Relaxed structures from a DFT study of interstitial H in amorphous In-Ga oxide (In:Ga = 1:5)

They can include metastable forms and reference structures, such as a clean host or a free molecule. Learned potentials proposed many of the starting structures, and made any amorphous part.

A periodic cell (Ga60HIn12O108, charge +1), relaxed in HSE06:
181
Lattice="12.9808 0 0 0 12.9808 0 0 0 12.9808" pbc="T T T"
O 9.157 5.999 0.069
O 6.414 9.901 0.11
Ga 1.012 10.44 0.103
O 12.902 11.931 0.066
O 10.381 8.271 0.255
O 11.781 4.752 0.498
O 8.366 0.632 0.621
Ga 0.713 7.353 0.632
H 8.402 6.304 0.651
O 4.51 2.115 0.812
O 2.523 7.371 0.793
O 9.172 10.827 0.95
O 0.199 1.861 0.951
O 2.043 3.631 0.976
Ga 5.762 6.156 0.96
O 7.587 3.704 1.12
Ga 12.615 0.144 1.426
In 10.798 6.398 1.423
O 5.147 7.888 1.355
In 10.855 2.893 1.582
Ga 3.858 3.657 1.575
O 10.871 0.646 1.711
Ga 7.691 1.957 1.711
Ga 10.164 9.45 1.687
Ga 9.416 12.503 1.742
Ga 5.064 0.363 1.769
O 1.543 10.312 1.796
O 7.39 6.211 1.944
Ga 5.827 9.769 1.866
O 12.799 6.837 2.113
O 4.687 5.217 2.207
Ga 3.49 8.039 2.232
O 5.952 11.697 2.28
Ga 0.855 3.222 2.453
O 10.068 4.776 2.535
O 4.064 9.805 2.503
O 3.452 12.891 2.641
O 6.339 1.343 2.752
O 9.9 7.939 2.84
O 11.096 10.572 2.784
Ga 8.109 4.613 2.864
Ga 2.849 11.138 2.865
O 8.993 2.494 2.96
O 0.291 12.485 2.967
O 12.076 3.002 3.223
O 7.105 9.562 3.243
O 3.577 3.108 3.379
O 8.681 12.163 3.431
O 1.189 4.791 3.52
In 0.052 10.415 3.549
In 7.751 7.58 3.55
O 1.342 1.917 3.661
O 2.617 7.476 3.741
Ga 7.013 11.442 3.746
O 6.535 3.932 3.825
Ga 0.867 6.813 3.78
Ga 3.042 1.29 3.922
Ga 5.245 5.26 3.98
O 12.764 8.388 4.185
O 8.414 5.744 4.319
In 11.243 4.535 4.359
O 5.847 6.953 4.385
Ga 10.994 8.039 4.445
O 1.968 10.503 4.355
In 12.685 0.836 4.456
Ga 6.241 2.243 4.5
Ga 2.529 4.125 4.63
Ga 9.356 1.921 4.687
O 10.645 0.679 4.824
In 10.194 11.534 4.767
O 4.717 1.294 4.923
O 3.862 5.286 5.228
O 10.952 6.385 5.259
O 10.165 9.426 5.266
O 12.237 11.562 5.3
O 2.676 12.945 5.27
O 7.728 1.536 5.41
O 6.228 11.868 5.407
O 9.784 3.558 5.559
O 1.125 6.261 5.625
O 8 7.856 5.848
Ga 4.485 12.548 5.763
In 3.013 7.181 5.974
O 2.489 2.908 6.052
Ga 2.221 10.445 6.149
O 12.281 4.003 6.225
Ga 6.25 7.244 6.17
In 8.96 5.812 6.252
O 0.312 1.175 6.39
O 3.994 10.802 6.364
O 8.732 11.243 6.378
O 5.93 3.014 6.461
Ga 8.803 9.378 6.521
O 4.788 8.143 6.742
O 1.702 8.771 6.732
Ga 4.16 2.549 6.769
Ga 1.953 0.441 6.93
Ga 0.062 5.551 6.916
O 6.889 5.767 7.077
Ga 12.54 11.559 7.098
Ga 7.08 11.678 7.123
Ga 7.559 1.987 7.238
Ga 10.63 3.418 7.293
O 1.386 11.667 7.307
O 4.047 0.705 7.354
Ga 0.607 2.749 7.37
O 9.461 1.933 7.639
O 6.98 9.685 7.691
Ga 4.94 9.794 7.671
O 12.13 9.875 7.796
O 10.04 5.13 7.912
Ga 0.248 8.433 7.856
O 7.12 0.364 8.02
O 1.114 4.433 8.041
Ga 5.97 4.462 8.001
O 12.249 6.828 7.966
O 2.922 6.575 8.122
O 4.187 3.844 8.167
O 9.427 8.969 8.218
O 11.355 12.38 8.21
O 11.976 2.661 8.386
O 5.532 11.466 8.364
O 1.788 1.591 8.461
O 7.169 3.178 8.639
Ga 2.742 4.848 8.735
Ga 10.173 0.684 8.805
Ga 4.529 12.87 8.933
O 3.603 9.491 8.988
In 10.506 10.574 9.033
Ga 10.87 6.214 9.322
Ga 7.891 8.966 9.256
Ga 2.872 7.852 9.406
O 1.067 8.366 9.545
O 9.089 12.238 9.47
O 2.939 12.331 9.732
O 5.864 5.338 9.753
Ga 7.279 12.977 9.886
Ga 1.76 0.752 10.104
O 6.632 8.011 10.074
Ga 11.897 2.877 10.194
O 9.121 6.775 10.221
O 5.416 0.606 10.318
O 10.52 1.698 10.353
Ga 7.073 2.966 10.435
O 11.517 4.789 10.382
Ga 3.028 10.607 10.375
O 11.522 7.674 10.542
O 0.064 0.561 10.645
O 2.935 4.891 10.565
Ga 7.318 6.223 10.621
O 9.082 9.482 10.742
O 11.797 10.525 10.687
O 7.915 1.42 10.922
Ga 12.912 8.987 10.881
Ga 4.705 4.648 11.028
O 7.936 4.42 11.115
O 3.575 7.548 11.088
O 7.107 11.58 11.083
O 5.418 2.989 11.263
O 1.503 10.388 11.32
O 0.309 3.253 11.385
Ga 12.098 12.215 11.395
Ga 9.944 7.951 11.459
O 4.419 10.293 11.497
O 2.66 1.548 11.589
In 5.417 8.419 11.814
Ga 9.484 1.253 11.916
Ga 12.606 4.925 11.888
In 8.889 11.117 11.935
Ga 4.564 1.461 11.964
O 10.355 12.588 11.999
O 0.921 6.198 12.141
Ga 2.805 6.223 12.154
Ga 5.693 11.376 12.212
O 6.493 6.657 12.271
Ga 1.409 2.444 12.641
O 9.902 2.853 12.741
Ga 8.703 4.247 12.724
O 4.288 5.227 12.753
O 0.074 8.85 12.765
O 5.004 12.864 12.933

A periodic cell (Ga60HIn12O108, charge -1), relaxed in r2SCAN:
181
Lattice="12.9808 0 0 0 12.9808 0 0 0 12.9808" pbc="T T T"
Ga 1.07 10.487 0.008
O 6.387 9.845 0.108
O 12.747 11.823 0.084
O 10.316 8.596 0.3
Ga 0.346 7.334 0.539
O 8.398 0.764 0.625
O 4.619 2.093 0.741
O 2.176 3.563 0.819
O 0.354 1.701 0.911
O 12.437 4.298 0.925
Ga 5.782 6.204 0.935
O 2.233 7.32 0.873
O 7.598 3.82 1.016
O 9.01 10.948 1.068
O 4.996 7.877 1.293
Ga 12.625 0.081 1.418
In 10.867 6.669 1.399
Ga 3.921 3.631 1.514
In 10.839 2.872 1.622
Ga 5.087 0.368 1.717
O 10.896 0.68 1.738
Ga 7.657 2.09 1.659
O 1.498 10.388 1.749
Ga 10.048 9.594 1.809
Ga 9.381 12.612 1.791
Ga 5.767 9.727 1.852
O 7.345 6.28 1.985
Ga 0.792 3.353 2.211
O 9.977 4.834 2.16
O 4.725 5.204 2.158
Ga 3.335 8.04 2.192
O 5.92 11.687 2.236
H 12.539 5.35 2.438
O 4.003 9.793 2.49
O 3.45 12.908 2.576
O 6.361 1.368 2.715
Ga 8.108 4.698 2.752
O 11.032 10.735 2.827
Ga 2.818 11.164 2.83
O 9.879 8.017 2.905
O 8.974 2.556 2.955
O 0.299 12.569 3.023
O 12.226 5.97 3.133
O 7.074 9.564 3.232
O 12.003 3.035 3.338
O 3.751 3.055 3.313
O 1.466 4.838 3.283
In 0.012 10.473 3.538
O 8.637 12.268 3.481
O 1.392 2.112 3.551
In 7.805 7.576 3.583
Ga 6.994 11.457 3.69
Ga 3.034 1.307 3.832
O 6.596 3.979 3.821
O 2.562 7.501 3.779
Ga 5.251 5.267 3.943
Ga 0.859 6.727 3.874
O 12.706 8.376 3.995
In 12.643 1.117 4.336
In 10.945 4.698 4.288
O 8.709 5.689 4.252
O 1.949 10.5 4.321
Ga 6.233 2.273 4.448
O 5.912 6.923 4.413
Ga 2.573 4.02 4.492
Ga 10.971 8.064 4.548
Ga 9.31 1.958 4.689
In 10.171 11.614 4.821
O 10.634 0.753 4.859
O 4.714 1.331 4.898
O 3.857 5.239 5.18
O 2.667 12.967 5.187
O 10.052 9.472 5.261
O 12.205 11.51 5.292
O 6.227 11.971 5.326
O 7.688 1.551 5.409
O 10.917 6.492 5.529
O 9.673 3.596 5.612
O 1.084 6.191 5.652
Ga 4.474 12.572 5.689
O 8.049 7.753 5.842
O 2.484 2.882 5.983
In 2.98 7.102 5.995
Ga 2.214 10.424 6.113
O 12.189 3.972 6.207
Ga 6.252 7.289 6.202
O 0.298 1.186 6.305
In 8.94 5.812 6.333
O 3.985 10.821 6.321
O 5.918 3.057 6.468
Ga 8.633 9.427 6.484
O 8.816 11.352 6.511
Ga 4.146 2.55 6.717
O 1.641 8.754 6.674
O 4.706 8.052 6.763
Ga 1.947 0.452 6.854
Ga 12.916 5.528 6.897
O 6.806 9.723 7.034
Ga 7.042 11.677 7.044
O 6.873 5.779 7.119
Ga 12.553 11.575 7.057
Ga 7.524 1.995 7.247
O 4.075 0.696 7.301
Ga 0.553 2.727 7.341
Ga 10.617 3.402 7.286
O 1.394 11.671 7.259
O 9.427 1.941 7.643
Ga 4.943 9.765 7.583
O 12.072 9.877 7.74
Ga 0.218 8.448 7.837
O 7.027 0.373 8.013
O 1.033 4.402 8.022
Ga 5.915 4.445 7.986
O 10.072 5.081 8.016
O 4.113 3.847 8.131
O 12.285 6.806 8.062
O 2.781 6.577 8.163
O 9.28 9.064 8.205
O 11.408 12.447 8.172
O 1.757 1.568 8.402
O 11.942 2.594 8.4
O 5.608 11.36 8.404
O 7.155 3.204 8.658
Ga 2.652 4.825 8.739
Ga 10.235 0.75 8.797
O 3.555 9.476 8.917
In 10.414 10.681 8.873
Ga 4.652 12.853 8.851
Ga 10.94 6.117 9.394
Ga 2.785 7.879 9.432
O 9.119 12.311 9.418
Ga 8.166 8.497 9.507
O 3.013 12.339 9.542
O 0.99 8.51 9.55
O 5.747 5.304 9.744
O 6.494 7.998 9.901
Ga 7.35 12.967 9.897
Ga 1.781 0.655 10.025
O 8.922 6.798 10.048
Ga 11.936 2.853 10.219
O 5.477 0.541 10.311
Ga 3.078 10.66 10.297
O 10.541 1.697 10.384
Ga 7.089 3.002 10.468
O 0.082 0.521 10.608
O 11.535 4.726 10.562
O 2.837 4.849 10.565
Ga 7.18 6.155 10.591
O 11.363 7.586 10.58
O 11.665 10.534 10.601
Ga 12.661 8.936 10.79
O 7.935 1.456 10.92
Ga 4.586 4.596 11.019
O 9.029 9.253 10.962
O 3.465 7.588 11.129
O 5.389 2.971 11.214
O 7.916 4.469 11.169
O 7.263 11.622 11.169
O 4.526 10.32 11.345
O 1.608 10.832 11.306
O 0.385 3.153 11.368
Ga 12.084 12.197 11.372
O 2.729 1.44 11.497
Ga 9.844 7.687 11.697
In 5.387 8.425 11.729
Ga 4.614 1.389 11.897
Ga 9.489 1.3 11.95
In 9.027 10.981 12.005
O 10.342 12.6 12.002
Ga 12.694 4.737 12.101
O 0.842 6.171 12.05
Ga 2.708 6.261 12.236
Ga 5.781 11.352 12.181
O 6.538 6.734 12.255
O 0.208 8.915 12.535
Ga 1.507 2.302 12.588
O 9.984 2.95 12.707
Ga 8.864 4.459 12.733
O 4.273 5.305 12.71
O 9.744 6.067 12.665
O 5.003 12.803 12.9

A periodic cell (Ga60HIn12O108, charge -1), relaxed in HSE06:
181
Lattice="12.9808 0 0 0 12.9808 0 0 0 12.9808" pbc="T T T"
Ga 1.06 10.482 0.005
O 6.33 9.829 0.108
O 12.752 11.83 0.074
O 10.348 8.56 0.322
Ga 0.343 7.335 0.534
O 8.406 0.761 0.629
O 4.614 2.078 0.739
O 2.182 3.549 0.823
O 0.373 1.684 0.914
O 12.443 4.277 0.934
Ga 5.775 6.22 0.941
O 2.23 7.351 0.867
O 7.628 3.808 1.035
O 9.04 10.939 1.037
Ga 12.623 0.079 1.417
In 10.869 6.654 1.416
O 4.996 7.865 1.373
Ga 3.921 3.607 1.521
In 10.836 2.872 1.638
Ga 5.084 0.358 1.715
O 10.894 0.678 1.718
Ga 7.675 2.079 1.673
O 1.471 10.416 1.749
Ga 10.053 9.582 1.801
Ga 9.388 12.599 1.782
Ga 5.74 9.71 1.859
O 7.341 6.274 1.985
O 4.745 5.17 2.141
Ga 0.799 3.348 2.215
O 9.989 4.831 2.202
Ga 3.319 8.049 2.204
O 5.911 11.676 2.234
H 12.559 5.349 2.46
O 3.971 9.806 2.472
O 3.451 12.91 2.585
O 6.364 1.36 2.705
Ga 8.106 4.7 2.759
O 11.025 10.716 2.83
Ga 2.796 11.175 2.824
O 9.862 8.014 2.905
O 8.986 2.54 2.963
O 0.262 12.572 3.033
O 12.236 5.966 3.145
O 7.053 9.552 3.229
O 3.744 3.048 3.313
O 11.999 3.031 3.346
O 1.459 4.83 3.293
O 1.388 2.1 3.543
In 12.977 10.479 3.545
O 8.638 12.23 3.463
In 7.79 7.57 3.581
Ga 6.986 11.442 3.682
Ga 3.033 1.312 3.839
O 6.594 3.962 3.818
O 2.543 7.51 3.784
Ga 5.256 5.256 3.928
Ga 0.845 6.743 3.892
O 12.685 8.381 3.995
In 12.636 1.13 4.33
In 10.957 4.699 4.296
O 8.673 5.694 4.261
O 1.929 10.521 4.317
Ga 6.251 2.256 4.444
O 5.919 6.904 4.414
Ga 2.581 4.024 4.488
Ga 10.949 8.069 4.541
Ga 9.325 1.959 4.698
O 10.634 0.739 4.842
In 10.16 11.604 4.818
O 4.725 1.335 4.9
O 3.855 5.253 5.156
O 2.679 12.978 5.191
O 10.031 9.467 5.267
O 12.18 11.483 5.299
O 6.223 11.973 5.315
O 7.704 1.554 5.413
O 10.89 6.493 5.508
O 9.691 3.599 5.607
O 1.085 6.209 5.661
Ga 4.478 12.578 5.694
O 8.038 7.753 5.86
O 2.513 2.875 5.963
In 2.981 7.108 5.987
Ga 2.208 10.433 6.104
O 12.187 3.989 6.224
Ga 6.247 7.269 6.2
O 0.301 1.21 6.29
In 8.937 5.822 6.324
O 3.978 10.823 6.302
O 5.94 3.043 6.481
Ga 8.621 9.428 6.496
O 8.81 11.351 6.503
Ga 4.165 2.547 6.705
O 4.707 8.051 6.744
O 1.639 8.764 6.67
Ga 1.941 0.467 6.839
Ga 12.945 5.523 6.912
O 6.797 9.739 7.018
Ga 7.04 11.681 7.031
O 6.877 5.768 7.116
Ga 12.547 11.574 7.052
O 1.385 11.686 7.236
O 4.085 0.702 7.301
Ga 7.527 1.99 7.254
Ga 10.614 3.424 7.291
Ga 0.54 2.725 7.355
O 9.434 1.957 7.649
Ga 4.938 9.771 7.558
O 12.075 9.883 7.75
Ga 0.218 8.452 7.831
O 7.049 0.365 8.018
O 1.061 4.395 8.008
Ga 5.932 4.436 7.992
O 10.068 5.102 8.013
O 4.128 3.86 8.105
O 12.292 6.805 8.055
O 2.782 6.586 8.152
O 9.262 9.105 8.231
O 11.398 12.458 8.153
O 1.75 1.563 8.392
O 11.939 2.623 8.411
O 5.596 11.371 8.374
O 7.156 3.192 8.673
Ga 2.676 4.832 8.724
Ga 10.234 0.76 8.801
Ga 4.653 12.855 8.85
O 3.551 9.479 8.901
In 10.422 10.702 8.86
Ga 10.952 6.117 9.394
Ga 2.778 7.888 9.417
O 9.13 12.317 9.429
O 0.982 8.506 9.545
Ga 8.194 8.489 9.542
O 3.015 12.345 9.541
O 5.759 5.293 9.755
O 6.514 7.99 9.894
Ga 7.355 12.975 9.902
Ga 1.782 0.657 10.018
O 8.926 6.791 10.074
Ga 11.927 2.871 10.226
O 5.481 0.548 10.304
Ga 3.086 10.663 10.284
O 10.548 1.703 10.387
Ga 7.076 3.002 10.48
O 2.849 4.862 10.542
O 0.09 0.497 10.59
O 11.549 4.737 10.572
Ga 7.179 6.154 10.607
O 11.356 7.588 10.576
O 11.661 10.537 10.589
Ga 12.655 8.937 10.783
O 7.942 1.463 10.923
Ga 4.582 4.603 11.022
O 9.012 9.233 11.021
O 3.467 7.608 11.113
O 5.376 2.972 11.22
O 7.899 4.466 11.193
O 7.269 11.634 11.181
O 4.562 10.331 11.286
O 1.635 10.807 11.317
O 0.377 3.144 11.379
Ga 12.086 12.196 11.368
O 2.724 1.439 11.493
Ga 9.857 7.671 11.721
In 5.395 8.439 11.675
Ga 4.608 1.384 11.896
Ga 9.493 1.303 11.955
In 9.039 10.998 11.981
O 10.346 12.604 11.989
Ga 12.71 4.73 12.117
O 0.857 6.161 12.064
Ga 2.716 6.296 12.236
Ga 5.781 11.349 12.182
O 6.513 6.755 12.256
O 0.197 8.915 12.527
Ga 1.508 2.295 12.592
O 9.99 2.946 12.723
Ga 8.868 4.447 12.738
O 4.264 5.334 12.697
O 9.743 6.053 12.689
O 5.003 12.799 12.895

A periodic cell (Ga60HIn12O108, charge -1), relaxed in r2SCAN:
181
Lattice="12.9808 0 0 0 12.9808 0 0 0 12.9808" pbc="T T T"
O 6.364 9.861 0.09
Ga 1.039 10.404 0.053
O 12.732 11.746 0.114
O 10.51 8.447 0.427
O 8.406 0.74 0.643
Ga 0.673 7.278 0.571
O 4.598 2.105 0.764
O 2.507 7.386 0.804
O 0.454 1.622 0.915
O 2.14 3.631 0.87
O 12.383 4.106 0.978
Ga 5.833 6.207 0.956
O 9.096 10.893 1.019
O 7.604 3.802 1.085
Ga 12.662 0.057 1.412
Ga 3.903 3.666 1.505
In 10.743 6.55 1.489
O 5.153 7.886 1.451
Ga 5.072 0.371 1.723
O 10.917 0.639 1.73
Ga 7.644 2.051 1.686
In 10.795 2.823 1.65
Ga 10.094 9.548 1.825
O 1.495 10.334 1.782
Ga 9.406 12.562 1.776
Ga 5.8 9.746 1.852
O 7.39 6.243 1.994
O 12.784 6.898 2.124
Ga 0.7 3.373 2.209
O 4.703 5.242 2.162
Ga 3.461 8.045 2.247
O 5.951 11.707 2.21
O 10.098 4.822 2.441
O 4.031 9.832 2.494
O 3.447 12.91 2.597
O 6.339 1.355 2.745
Ga 8.098 4.669 2.841
Ga 2.807 11.161 2.843
O 11.027 10.694 2.887
O 8.948 2.556 2.972
O 9.841 8.009 2.962
O 0.333 12.53 3.018
O 3.64 3.136 3.319
O 7.084 9.592 3.256
O 11.952 2.877 3.385
O 1.081 4.839 3.464
O 8.651 12.247 3.464
O 1.348 2.14 3.586
In 7.719 7.582 3.599
In 0.013 10.458 3.583
Ga 6.99 11.485 3.692
Ga 2.996 1.339 3.809
O 6.524 3.962 3.82
Ga 0.81 6.845 3.775
O 2.57 7.504 3.76
Ga 5.18 5.255 3.96
O 12.696 8.434 4.233
In 11.224 4.569 4.34
O 8.495 5.729 4.309
O 1.957 10.5 4.345
In 12.654 1.014 4.377
O 5.823 6.929 4.444
Ga 6.222 2.273 4.482
Ga 2.41 4.033 4.508
Ga 10.934 8.079 4.569
Ga 9.337 1.958 4.697
In 10.157 11.591 4.846
O 10.619 0.719 4.88
O 4.657 1.385 4.904
O 2.635 0.018 5.184
O 3.753 5.226 5.163
O 10.973 6.39 5.33
O 12.214 11.569 5.304
O 6.209 12.04 5.308
O 7.704 1.57 5.413
O 10.056 9.46 5.36
O 9.743 3.6 5.584
O 1.04 6.286 5.623
Ga 4.442 12.595 5.675
O 8.041 7.748 5.917
O 2.409 2.906 6.036
In 2.961 7.122 5.967
Ga 2.215 10.437 6.138
O 12.255 3.989 6.232
Ga 6.237 7.263 6.228
In 8.93 5.762 6.287
O 3.987 10.841 6.309
O 0.277 1.169 6.357
O 5.902 3.031 6.468
Ga 8.603 9.432 6.539
O 8.805 11.367 6.527
Ga 4.113 2.559 6.694
O 1.664 8.779 6.725
O 4.697 8.052 6.788
Ga 1.956 0.478 6.875
Ga 12.976 5.57 6.922
O 6.774 9.772 6.981
Ga 7.019 11.696 7.022
O 6.855 5.741 7.105
Ga 12.579 11.65 7.068
Ga 7.539 1.981 7.248
O 4.048 0.692 7.31
Ga 10.627 3.411 7.291
O 1.419 11.696 7.286
Ga 0.576 2.749 7.353
Ga 4.931 9.776 7.576
O 9.442 1.95 7.652
Ga 0.205 8.472 7.84
O 12.107 9.939 7.751
O 7.048 0.364 8.014
Ga 5.911 4.422 7.974
O 10.062 5.101 7.958
O 12.214 6.854 8.006
O 4.111 3.834 8.123
O 1.032 4.436 8.064
O 2.776 6.575 8.144
O 11.441 12.498 8.209
O 9.258 9.141 8.285
O 1.762 1.597 8.428
O 11.948 2.633 8.416
O 5.585 11.37 8.406
O 7.161 3.186 8.643
Ga 2.675 4.833 8.744
Ga 10.255 0.787 8.837
O 3.53 9.498 8.915
In 10.461 10.726 8.862
Ga 4.605 12.837 8.873
Ga 10.871 6.16 9.377
Ga 2.786 7.882 9.403
O 9.15 12.323 9.461
O 0.967 8.444 9.567
Ga 8.236 8.486 9.609
O 2.978 12.35 9.624
O 5.756 5.298 9.719
O 6.533 7.995 9.877
Ga 7.339 12.945 9.883
O 8.95 6.759 10.039
Ga 1.772 0.715 10.057
Ga 11.9 2.976 10.228
O 5.466 0.522 10.314
Ga 3.027 10.645 10.315
O 10.549 1.756 10.406
Ga 7.097 2.952 10.44
O 11.457 4.795 10.542
O 2.899 4.828 10.562
Ga 7.18 6.152 10.576
O 11.333 7.623 10.58
O 0.102 0.498 10.668
O 11.631 10.505 10.657
Ga 12.685 8.917 10.847
O 7.942 1.421 10.922
Ga 4.645 4.553 11.001
O 7.877 4.443 11.138
O 3.537 7.558 11.068
O 7.249 11.584 11.136
O 5.418 2.929 11.211
O 8.96 9.149 11.177
O 1.52 10.627 11.301
O 0.304 3.267 11.417
O 4.49 10.335 11.351
Ga 12.102 12.173 11.401
O 2.712 1.539 11.5
In 5.421 8.456 11.67
Ga 9.898 7.632 11.808
Ga 4.584 1.398 11.912
In 9.049 11.018 11.948
Ga 9.499 1.314 11.954
O 10.364 12.625 12.01
Ga 12.553 4.868 12.212
O 1.019 6.066 12.175
Ga 2.849 6.206 12.182
O 6.5 6.737 12.234
Ga 5.762 11.367 12.168
Ga 1.462 2.408 12.587
O 0.169 8.8 12.639
O 9.921 2.97 12.74
Ga 8.755 4.432 12.721
O 4.354 5.218 12.716
O 9.433 6.111 12.815
H 11.794 6.252 12.804
O 4.983 12.814 12.9

A periodic cell (Ga60HIn12O108, charge -1), relaxed in HSE06:
181
Lattice="12.9808 0 0 0 12.9808 0 0 0 12.9808" pbc="T T T"
O 6.326 9.852 0.093
Ga 1.032 10.404 0.052
O 12.732 11.751 0.11
O 10.521 8.431 0.442
Ga 0.668 7.275 0.568
O 8.412 0.737 0.651
O 4.598 2.096 0.759
O 2.501 7.407 0.796
O 0.461 1.604 0.912
O 2.145 3.612 0.871
O 12.391 4.084 0.977
Ga 5.83 6.221 0.964
O 9.112 10.888 1.021
O 7.63 3.795 1.103
Ga 12.66 0.054 1.417
Ga 3.902 3.648 1.508
In 10.742 6.547 1.499
O 5.149 7.879 1.502
Ga 5.071 0.368 1.725
O 10.915 0.64 1.714
Ga 7.663 2.047 1.7
In 10.804 2.821 1.66
Ga 10.101 9.541 1.828
O 1.476 10.37 1.783
Ga 9.409 12.559 1.781
Ga 5.786 9.741 1.86
O 7.386 6.243 2.002
O 4.724 5.213 2.147
O 12.784 6.88 2.117
Ga 0.714 3.387 2.215
Ga 3.446 8.057 2.245
O 5.946 11.702 2.217
O 10.099 4.822 2.444
O 4.01 9.843 2.471
O 3.449 12.916 2.606
O 6.342 1.358 2.737
Ga 8.094 4.674 2.845
Ga 2.796 11.172 2.837
O 11.026 10.681 2.893
O 8.965 2.544 2.981
O 9.831 8.008 2.963
O 0.292 12.541 3.038
O 3.64 3.129 3.317
O 7.07 9.584 3.258
O 11.947 2.901 3.396
O 1.112 4.843 3.458
O 8.651 12.224 3.46
O 1.345 2.137 3.57
In 7.717 7.578 3.599
In 0.004 10.468 3.594
Ga 6.986 11.474 3.693
Ga 2.994 1.347 3.817
O 6.529 3.957 3.829
Ga 0.807 6.848 3.768
O 2.558 7.518 3.756
Ga 5.189 5.254 3.947
O 12.682 8.435 4.205
O 8.5 5.729 4.313
O 1.945 10.523 4.34
In 12.645 1.046 4.369
In 11.181 4.568 4.351
O 5.844 6.915 4.444
Ga 6.233 2.264 4.481
Ga 2.432 4.042 4.503
Ga 10.928 8.083 4.566
Ga 9.341 1.951 4.707
In 10.152 11.583 4.845
O 10.62 0.709 4.864
O 4.668 1.388 4.906
O 3.757 5.25 5.14
O 2.644 0.032 5.189
O 10.962 6.393 5.319
O 12.19 11.536 5.32
O 6.199 12.034 5.304
O 7.709 1.569 5.419
O 10.045 9.451 5.364
O 9.734 3.593 5.595
O 1.034 6.301 5.614
Ga 4.442 12.605 5.683
O 8.035 7.747 5.929
O 2.438 2.904 6.013
In 2.952 7.131 5.956
Ga 2.207 10.448 6.131
O 12.234 4.004 6.238
Ga 6.232 7.257 6.226
O 0.277 1.202 6.336
In 8.92 5.776 6.289
O 3.975 10.848 6.299
O 5.918 3.02 6.482
Ga 8.596 9.434 6.546
O 8.787 11.361 6.5
Ga 4.128 2.556 6.689
O 1.655 8.79 6.716
O 4.691 8.057 6.761
Ga 1.94 0.49 6.861
Ga 12.979 5.572 6.909
O 6.766 9.772 6.98
Ga 7.013 11.695 7.014
O 6.853 5.739 7.103
Ga 12.564 11.626 7.074
O 4.053 0.701 7.313
Ga 7.538 1.975 7.256
Ga 10.618 3.426 7.301
O 1.402 11.709 7.264
Ga 0.562 2.754 7.361
Ga 4.923 9.782 7.552
O 9.444 1.956 7.663
Ga 0.209 8.469 7.842
O 12.103 9.928 7.774
O 7.059 0.356 8.02
O 1.055 4.438 8.027
Ga 5.925 4.417 7.98
O 10.054 5.12 7.955
O 12.226 6.847 8.006
O 4.123 3.851 8.102
O 2.779 6.587 8.129
O 11.423 12.489 8.199
O 9.243 9.171 8.3
O 1.748 1.591 8.419
O 11.947 2.662 8.423
O 5.575 11.378 8.381
O 7.163 3.179 8.656
Ga 2.688 4.845 8.72
Ga 10.242 0.778 8.839
O 3.532 9.499 8.905
In 10.468 10.725 8.884
Ga 4.608 12.839 8.87
Ga 10.884 6.156 9.381
Ga 2.789 7.887 9.392
O 9.148 12.316 9.458
O 0.972 8.439 9.563
Ga 8.261 8.478 9.631
O 2.98 12.352 9.619
O 5.774 5.289 9.732
O 6.56 7.988 9.894
Ga 7.342 12.948 9.892
Ga 1.772 0.712 10.049
O 8.96 6.755 10.063
Ga 11.894 2.974 10.236
O 5.468 0.516 10.313
Ga 3.037 10.648 10.307
O 10.558 1.742 10.408
Ga 7.089 2.956 10.453
O 11.466 4.793 10.546
O 2.906 4.851 10.534
Ga 7.183 6.152 10.6
O 11.34 7.62 10.579
O 11.656 10.505 10.648
O 0.108 0.473 10.656
Ga 12.694 8.914 10.844
O 7.948 1.428 10.921
Ga 4.638 4.555 10.998
O 3.541 7.571 11.056
O 5.402 2.925 11.202
O 7.864 4.441 11.169
O 8.989 9.153 11.189
O 7.252 11.598 11.158
O 4.519 10.338 11.308
O 1.553 10.609 11.316
O 0.298 3.254 11.422
Ga 12.098 12.172 11.405
O 2.706 1.534 11.496
In 5.424 8.462 11.643
Ga 9.919 7.624 11.82
Ga 4.577 1.394 11.912
Ga 9.5 1.307 11.958
In 9.034 11.015 11.965
O 10.352 12.611 11.995
Ga 12.566 4.856 12.219
O 1.028 6.054 12.188
Ga 2.853 6.227 12.175
O 6.485 6.754 12.244
Ga 5.755 11.367 12.171
Ga 1.458 2.394 12.592
O 0.172 8.797 12.634
Ga 8.768 4.425 12.734
O 4.343 5.233 12.701
O 9.924 2.957 12.753
O 9.445 6.104 12.824
H 11.797 6.246 12.807
O 4.978 12.81 12.901
